Relaxed structures from a DFT study of interstitial Cu at the perfect 60° dislocation in Si (Fd-3m)

They can include metastable forms and reference structures, such as a clean host or a free molecule. Learned potentials proposed many of the starting structures, and made any amorphous part.

The defect in the dipole's cell (CuSi576, charge +3), relaxed in r2SCAN:
577
Lattice="18.2425 -18.9558 -1.0481 21.6862 18.9558 0.6063 0 0 15.3992" pbc="T T T"
Si 23.821 -0.406 -0.189
Si 25.965 0.441 -0.18
Si 17.62 -2.76 -0.067
Si 19.827 -16.202 0.012
Si 22.111 -15.403 0.023
Si 20.044 -6.724 0.048
Si 22.257 -5.929 0.049
Si 15.468 -3.597 0
Si 22.088 -3.564 -0.034
Si 24.296 -2.743 -0.005
Si 15.484 -15.435 0.063
Si 15.639 -13.083 0.135
Si 22.276 -13.034 0.073
Si 17.844 -12.254 0.087
Si 24.549 -12.271 0.113
Si 17.89 -9.893 0.106
Si 24.593 -9.876 0.11
Si 20.101 -9.089 0.081
Si 13.498 -6.835 0.142
Si 26.839 -6.653 0.126
Si 15.64 -5.95 0.081
Si 11.298 -3.173 0.138
Si 13.541 -9.153 0.172
Si 26.85 -9.078 0.17
Si 29.095 -5.772 0.196
Si 29.094 -3.32 0.159
Si 11.341 -9.885 0.343
Si 10.893 -0.925 0.328
Si 31.546 -2.639 0.368
Si 9.13 -6.141 0.479
Si 38.805 -0.427 0.517
Si 32.248 -0.337 0.46
Si 34.519 0.396 0.521
Si 6.916 -6.788 0.606
Si 9.146 -3.857 0.594
Si 34.951 2.73 0.73
Si 5 -2.745 0.76
Si 30.796 3.837 0.895
Si 33.027 6.766 0.877
Si 5.44 -0.409 0.97
Si 7.712 0.315 1.038
Si 1.152 0.409 0.975
Si 30.812 6.123 1.002
Si 8.402 2.624 1.134
Si 28.6 9.863 1.138
Si 29.061 0.879 1.167
Si 28.646 3.134 1.325
Si 10.842 3.294 1.342
Si 10.842 5.747 1.297
Si 26.445 6.801 1.328
Si 13.089 9.061 1.319
Si 26.402 9.123 1.305
Si 24.307 13.065 1.35
Si 17.675 5.913 1.435
Si 24.297 5.93 1.395
Si 13.095 6.635 1.362
Si 19.888 6.707 1.433
Si 19.837 9.071 1.404
Si 15.346 9.86 1.378
Si 22.049 9.875 1.377
Si 22.101 12.235 1.399
Si 15.397 12.254 1.381
Si 17.671 13.017 1.417
Si 24.468 15.417 1.425
Si 15.62 2.728 1.496
Si 22.307 2.744 1.542
Si 17.83 3.547 1.516
Si 24.461 3.577 1.475
Si 17.844 15.385 1.474
Si 20.128 16.185 1.48
Si 13.973 -0.452 1.671
Si 20.536 -0.414 1.723
Si 16.113 0.391 1.661
Si 22.717 0.403 1.732
Si 27.185 -0.311 1.759
Si 18.758 -15.403 1.945
Si 18.745 -3.568 1.876
Si 25.535 -3.507 1.944
Si 14.371 -2.802 1.917
Si 20.931 -2.762 1.868
Si 16.522 -16.241 1.97
Si 18.931 -13.042 2.003
Si 21.169 -12.241 1.997
Si 21.219 -9.872 2.006
Si 16.796 -9.1 2.034
Si 23.457 -9.084 2.024
Si 16.735 -6.745 2.008
Si 23.416 -6.704 1.985
Si 18.921 -5.929 1.964
Si 25.65 -5.89 2.026
Si 12.359 -3.907 2.046
Si 27.778 -2.621 2.012
Si 14.578 -12.265 2.066
Si 14.612 -9.927 2.095
Si 27.974 -9.922 2.114
Si 30.232 -6.625 2.146
Si 12.436 -6.188 2.118
Si 10.238 -9.164 2.303
Si 32.521 -5.887 2.252
Si 32.645 -3.503 2.3
Si 31.185 0.704 2.276
Si 10.23 -6.865 2.367
Si 34.993 -2.766 2.354
Si 35.509 -0.437 2.444
Si 37.776 0.377 2.457
Si 5.869 -5.965 2.552
Si 8.131 -2.947 2.55
Si 5.946 -3.64 2.657
Si 33.958 3.612 2.669
Si 10.848 -0.892 2.772
Si 31.755 2.932 2.762
Si 34.058 5.942 2.776
Si 2.197 -0.399 2.902
Si 4.482 0.405 2.938
Si 8.571 -0.664 2.959
Si 4.957 2.743 2.997
Si 29.719 6.824 2.975
Si 29.699 9.126 3.037
Si 7.302 3.467 3.061
Si 7.421 5.858 3.095
Si 27.556 6.032 3.237
Si 9.71 6.6 3.199
Si 11.963 9.899 3.225
Si 25.313 9.926 3.223
Si 12.148 2.629 3.322
Si 14.285 5.879 3.308
Si 16.52 6.691 3.347
Si 23.192 6.723 3.318
Si 16.483 9.071 3.313
Si 23.138 9.078 3.296
Si 18.722 9.856 3.328
Si 18.778 12.225 3.341
Si 25.35 12.254 3.261
Si 21.018 13.026 3.333
Si 25.558 2.79 3.417
Si 14.395 3.496 3.385
Si 21.176 3.555 3.448
Si 27.653 3.705 3.359
Si 21.006 5.914 3.364
Si 21.199 15.387 3.397
Si 23.442 16.218 3.376
Si 12.691 0.311 3.5
Si 18.99 2.748 3.462
Si 17.218 -0.421 3.626
Si 19.385 0.4 3.62
Si 23.922 -0.396 3.679
Si 26.09 0.484 3.683
Si 15.478 -3.601 3.845
Si 22.101 -3.557 3.812
Si 17.628 -2.764 3.789
Si 24.318 -2.743 3.837
Si 19.825 -16.2 3.862
Si 15.467 -15.436 3.9
Si 22.106 -15.396 3.872
Si 22.274 -13.03 3.921
Si 17.842 -12.255 3.935
Si 20.102 -9.088 3.929
Si 20.047 -6.721 3.894
Si 15.64 -5.956 3.936
Si 22.261 -5.925 3.896
Si 11.22 -2.992 3.851
Si 15.632 -13.081 3.973
Si 24.546 -12.267 3.96
Si 17.89 -9.893 3.954
Si 24.592 -9.875 3.957
Si 26.848 -9.078 4.018
Si 13.511 -6.874 4.047
Si 26.838 -6.654 3.973
Si 29.088 -5.768 4.038
Si 29.081 -3.32 3.99
Si 13.545 -9.184 4.051
Si 11.339 -9.908 4.198
Si 31.505 -2.646 4.2
Si 32.071 -0.315 4.216
Si 9.14 -6.095 4.316
Si 34.411 0.404 4.329
Si 6.926 -6.76 4.448
Si 9.139 -3.798 4.419
Si 38.812 -0.434 4.37
Si 5.023 -2.747 4.627
Si 34.926 2.729 4.562
Si 33.016 6.74 4.735
Si 1.138 0.414 4.819
Si 30.802 3.78 4.766
Si 5.542 -0.421 4.86
Si 30.803 6.077 4.864
Si 7.883 0.294 4.976
Si 8.436 2.63 4.995
Si 28.603 9.888 4.983
Si 26.43 6.847 5.125
Si 26.398 9.159 5.127
Si 10.858 3.301 5.201
Si 10.848 5.75 5.152
Si 24.296 5.939 5.24
Si 13.098 6.637 5.214
Si 13.09 9.061 5.171
Si 15.346 9.858 5.23
Si 22.051 9.874 5.228
Si 15.396 12.25 5.232
Si 24.313 13.059 5.21
Si 15.608 2.728 5.343
Si 28.719 2.97 5.319
Si 24.45 3.585 5.327
Si 17.671 5.91 5.287
Si 19.887 6.704 5.286
Si 19.837 9.071 5.256
Si 22.102 12.236 5.251
Si 17.669 13.012 5.267
Si 17.841 15.378 5.321
Si 24.482 15.415 5.289
Si 20.123 16.181 5.328
Si 22.3 2.75 5.385
Si 17.826 3.541 5.367
Si 13.841 -0.498 5.494
Si 16.009 0.379 5.495
Si 22.711 0.407 5.546
Si 20.545 -0.414 5.554
Si 18.751 -3.571 5.727
Si 20.936 -2.762 5.713
Si 27.245 -0.326 5.674
Si 16.509 -16.237 5.812
Si 18.751 -15.406 5.794
Si 21.167 -12.243 5.848
Si 23.413 -6.707 5.835
Si 18.929 -5.93 5.814
Si 12.285 -3.739 5.808
Si 25.533 -3.513 5.794
Si 14.373 -2.806 5.755
Si 18.927 -13.044 5.853
Si 14.595 -12.278 5.921
Si 21.217 -9.874 5.856
Si 16.802 -9.098 5.885
Si 23.455 -9.087 5.873
Si 16.744 -6.742 5.858
Si 12.388 -6.063 5.933
Si 25.648 -5.895 5.875
Si 27.779 -2.643 5.859
Si 14.63 -9.951 5.955
Si 27.975 -9.917 5.963
Si 30.229 -6.616 5.99
Si 10.241 -9.146 6.143
Si 32.518 -5.873 6.096
Si 32.641 -3.485 6.132
Si 10.222 -6.845 6.206
Si 34.987 -2.759 6.195
Si 31.373 0.652 6.224
Si 35.468 -0.424 6.251
Si 37.755 0.381 6.287
Si 5.887 -5.961 6.408
Si 8.192 -2.947 6.424
Si 29.094 0.871 6.4
Si 5.99 -3.631 6.521
Si 34 3.621 6.53
Si 31.815 2.932 6.631
Si 34.075 5.947 6.63
Si 2.177 -0.396 6.731
Si 4.444 0.417 6.747
Si 4.956 2.749 6.838
Si 29.709 6.845 6.813
Si 8.772 -0.721 6.917
Si 7.301 3.482 6.901
Si 7.42 5.868 6.939
Si 29.703 9.144 6.877
Si 9.709 6.607 7.048
Si 27.576 3.885 7.122
Si 27.504 6.167 7.056
Si 23.143 9.081 7.147
Si 11.963 9.906 7.075
Si 25.33 9.904 7.084
Si 25.368 12.242 7.118
Si 12.151 2.598 7.181
Si 14.392 3.487 7.239
Si 14.282 5.873 7.161
Si 21.013 5.913 7.215
Si 16.516 6.689 7.2
Si 23.199 6.727 7.169
Si 16.479 9.07 7.165
Si 18.719 9.855 7.179
Si 18.773 12.223 7.192
Si 21.012 13.023 7.183
Si 21.187 15.384 7.246
Si 23.425 16.221 7.219
Si 18.992 2.747 7.312
Si 25.558 2.791 7.253
Si 21.179 3.552 7.299
Si 17.215 -0.417 7.442
Si 12.754 0.285 7.423
Si 19.394 0.399 7.45
Si 23.814 -0.405 7.512
Si 25.952 0.443 7.494
Si 17.62 -2.759 7.631
Si 19.827 -16.202 7.709
Si 22.111 -15.403 7.722
Si 20.046 -6.724 7.747
Si 22.258 -5.928 7.746
Si 15.468 -3.597 7.699
Si 22.093 -3.563 7.66
Si 24.301 -2.741 7.676
Si 15.483 -15.436 7.761
Si 15.638 -13.084 7.834
Si 22.276 -13.034 7.772
Si 17.844 -12.254 7.787
Si 24.549 -12.27 7.812
Si 17.89 -9.893 7.805
Si 24.594 -9.876 7.808
Si 20.102 -9.088 7.78
Si 13.498 -6.834 7.842
Si 26.84 -6.651 7.821
Si 15.641 -5.949 7.78
Si 29.088 -3.308 7.838
Si 11.298 -3.172 7.838
Si 13.541 -9.152 7.871
Si 26.85 -9.076 7.868
Si 29.092 -5.759 7.889
Si 11.341 -9.884 8.042
Si 31.525 -2.628 8.048
Si 10.894 -0.924 8.027
Si 32.234 -0.328 8.144
Si 9.131 -6.141 8.179
Si 38.804 -0.427 8.212
Si 34.508 0.395 8.216
Si 6.917 -6.787 8.307
Si 9.146 -3.857 8.294
Si 34.951 2.729 8.424
Si 5 -2.745 8.459
Si 30.795 3.838 8.586
Si 33.026 6.767 8.575
Si 5.441 -0.409 8.67
Si 7.713 0.315 8.738
Si 1.152 0.409 8.673
Si 30.811 6.122 8.7
Si 29.043 0.905 8.847
Si 8.402 2.624 8.834
Si 28.6 9.863 8.838
Si 28.641 3.154 9.026
Si 10.842 3.294 9.042
Si 10.842 5.747 8.997
Si 26.439 6.812 9.032
Si 13.087 9.065 9.019
Si 26.4 9.131 9.008
Si 24.308 13.064 9.049
Si 17.675 5.913 9.135
Si 24.294 5.935 9.095
Si 13.094 6.638 9.063
Si 19.888 6.707 9.132
Si 19.838 9.071 9.103
Si 15.343 9.867 9.081
Si 22.05 9.875 9.077
Si 22.101 12.235 9.098
Si 15.39 12.264 9.081
Si 17.666 13.019 9.117
Si 24.468 15.416 9.125
Si 15.62 2.728 9.195
Si 22.304 2.746 9.241
Si 17.83 3.546 9.215
Si 24.456 3.582 9.169
Si 17.829 15.387 9.171
Si 20.118 16.186 9.181
Si 13.973 -0.452 9.37
Si 20.529 -0.414 9.422
Si 27.171 -0.291 9.44
Si 16.114 0.391 9.36
Si 22.707 0.403 9.426
Si 18.761 -15.402 9.644
Si 18.744 -3.569 9.573
Si 25.519 -3.505 9.634
Si 14.372 -2.802 9.617
Si 20.93 -2.762 9.562
Si 16.525 -16.238 9.667
Si 18.933 -13.04 9.702
Si 21.171 -12.24 9.696
Si 21.22 -9.871 9.705
Si 16.796 -9.1 9.734
Si 23.458 -9.082 9.722
Si 16.735 -6.745 9.707
Si 23.416 -6.703 9.684
Si 18.92 -5.93 9.663
Si 25.65 -5.886 9.72
Si 12.359 -3.907 9.745
Si 27.752 -2.603 9.677
Si 14.578 -12.265 9.765
Si 14.612 -9.927 9.794
Si 27.974 -9.919 9.812
Si 30.229 -6.614 9.838
Si 12.436 -6.189 9.818
Si 10.238 -9.165 10.003
Si 32.515 -5.872 9.957
Si 32.62 -3.479 9.982
Si 31.169 0.709 9.962
Si 10.231 -6.866 10.067
Si 34.982 -2.759 10.059
Si 35.516 -0.432 10.132
Si 8.132 -2.946 10.25
Si 37.782 0.379 10.153
Si 5.869 -5.965 10.252
Si 5.947 -3.639 10.357
Si 33.961 3.612 10.363
Si 10.848 -0.892 10.472
Si 31.758 2.932 10.453
Si 34.058 5.942 10.473
Si 2.197 -0.399 10.6
Si 4.482 0.406 10.637
Si 8.571 -0.664 10.659
Si 4.957 2.744 10.696
Si 29.717 6.822 10.673
Si 29.699 9.125 10.737
Si 7.302 3.468 10.761
Si 7.422 5.859 10.794
Si 27.551 6.043 10.941
Si 9.71 6.601 10.899
Si 11.961 9.905 10.927
Si 25.312 9.929 10.926
Si 12.148 2.629 11.021
Si 14.285 5.879 11.007
Si 16.52 6.692 11.047
Si 23.19 6.724 11.019
Si 16.483 9.072 11.012
Si 23.138 9.079 10.996
Si 18.722 9.857 11.028
Si 18.777 12.226 11.038
Si 25.349 12.256 10.963
Si 21.018 13.026 11.032
Si 25.55 2.797 11.113
Si 14.396 3.496 11.084
Si 21.174 3.555 11.147
Si 27.642 3.716 11.05
Si 21.005 5.915 11.064
Si 21.197 15.387 11.094
Si 23.441 16.218 11.074
Si 12.691 0.311 11.2
Si 18.988 2.747 11.162
Si 17.216 -0.422 11.327
Si 19.382 0.4 11.321
Si 23.906 -0.393 11.376
Si 26.071 0.487 11.359
Si 15.478 -3.602 11.544
Si 22.09 -3.559 11.509
Si 17.628 -2.765 11.488
Si 24.303 -2.74 11.525
Si 19.826 -16.198 11.561
Si 15.479 -15.427 11.599
Si 22.107 -15.395 11.571
Si 22.275 -13.028 11.621
Si 17.846 -12.252 11.634
Si 20.102 -9.087 11.628
Si 20.046 -6.721 11.593
Si 15.639 -5.957 11.636
Si 22.259 -5.926 11.594
Si 11.22 -2.992 11.55
Si 15.637 -13.074 11.672
Si 24.549 -12.264 11.659
Si 17.89 -9.891 11.653
Si 24.594 -9.87 11.657
Si 13.543 -9.187 11.75
Si 26.853 -9.072 11.717
Si 13.51 -6.876 11.746
Si 26.836 -6.642 11.671
Si 29.101 -5.773 11.75
Si 29.003 -3.307 11.671
Si 11.337 -9.911 11.897
Si 31.547 -2.601 11.938
Si 32.111 -0.267 11.902
Si 9.14 -6.095 12.016
Si 34.457 0.426 12.027
Si 6.926 -6.76 12.148
Si 9.139 -3.798 12.119
Si 38.814 -0.432 12.068
Si 5.023 -2.746 12.326
Si 34.94 2.747 12.259
Si 33.015 6.736 12.433
Si 1.14 0.415 12.518
Si 30.806 3.774 12.457
Si 5.541 -0.421 12.56
Si 30.8 6.074 12.563
Si 7.883 0.294 12.676
Si 8.436 2.63 12.695
Si 28.602 9.888 12.682
Si 26.428 6.849 12.83
Si 26.397 9.161 12.83
Cu 29.654 -1.201 12.872
Si 10.858 3.302 12.9
Si 10.848 5.752 12.851
Si 24.295 5.94 12.941
Si 13.098 6.638 12.912
Si 13.09 9.063 12.868
Si 15.346 9.861 12.928
Si 22.05 9.875 12.928
Si 15.397 12.254 12.929
Si 24.313 13.061 12.911
Si 15.608 2.727 13.043
Si 28.723 2.962 12.994
Si 24.445 3.584 13.028
Si 17.672 5.909 12.986
Si 19.886 6.704 12.986
Si 19.837 9.07 12.955
Si 22.102 12.237 12.95
Si 17.671 13.014 12.966
Si 17.841 15.379 13.018
Si 24.482 15.417 12.988
Si 20.124 16.183 13.026
Si 22.296 2.751 13.086
Si 17.826 3.54 13.066
Si 13.84 -0.498 13.194
Si 16.009 0.379 13.196
Si 22.708 0.408 13.248
Si 20.543 -0.415 13.256
Si 18.749 -3.572 13.428
Si 20.934 -2.762 13.415
Si 27.208 -0.337 13.354
Si 16.512 -16.234 13.513
Si 18.754 -15.405 13.494
Si 21.167 -12.244 13.548
Si 23.407 -6.711 13.535
Si 18.928 -5.931 13.514
Si 12.285 -3.74 13.507
Si 25.479 -3.527 13.494
Si 14.373 -2.807 13.455
Si 18.928 -13.043 13.553
Si 14.595 -12.279 13.621
Si 21.216 -9.875 13.556
Si 16.801 -9.098 13.585
Si 23.454 -9.09 13.574
Si 16.743 -6.743 13.558
Si 12.387 -6.064 13.633
Si 25.643 -5.903 13.578
Si 27.728 -2.679 13.595
Si 14.629 -9.952 13.654
Si 27.975 -9.915 13.662
Si 30.239 -6.616 13.7
Si 10.241 -9.148 13.843
Si 32.527 -5.874 13.798
Si 10.222 -6.846 13.906
Si 32.664 -3.484 13.856
Si 35.005 -2.758 13.899
Si 31.406 0.648 13.934
Si 35.479 -0.421 13.956
Si 37.763 0.383 13.988
Si 5.886 -5.96 14.107
Si 8.192 -2.947 14.124
Si 29.093 0.872 14.116
Si 5.99 -3.631 14.22
Si 34.005 3.619 14.231
Si 31.811 2.947 14.333
Si 34.073 5.946 14.331
Si 2.177 -0.395 14.432
Si 4.443 0.417 14.447
Si 4.955 2.749 14.538
Si 29.711 6.842 14.513
Si 8.771 -0.721 14.616
Si 7.301 3.483 14.601
Si 7.42 5.869 14.639
Si 29.702 9.143 14.577
Si 27.51 6.152 14.75
Si 9.71 6.608 14.747
Si 27.584 3.864 14.816
Si 23.143 9.081 14.847
Si 11.965 9.903 14.774
Si 25.329 9.905 14.785
Si 25.367 12.243 14.818
Si 12.151 2.598 14.88
Si 14.392 3.486 14.938
Si 14.282 5.872 14.86
Si 21.013 5.913 14.915
Si 16.516 6.687 14.897
Si 23.199 6.726 14.87
Si 16.481 9.067 14.862
Si 18.719 9.854 14.878
Si 18.775 12.223 14.89
Si 21.013 13.023 14.882
Si 21.19 15.384 14.943
Si 23.427 16.222 14.917
Si 18.992 2.747 15.012
Si 25.559 2.787 14.951
Si 21.179 3.552 15.001
Si 17.215 -0.417 15.143
Si 12.753 0.285 15.122
Si 19.394 0.399 15.152
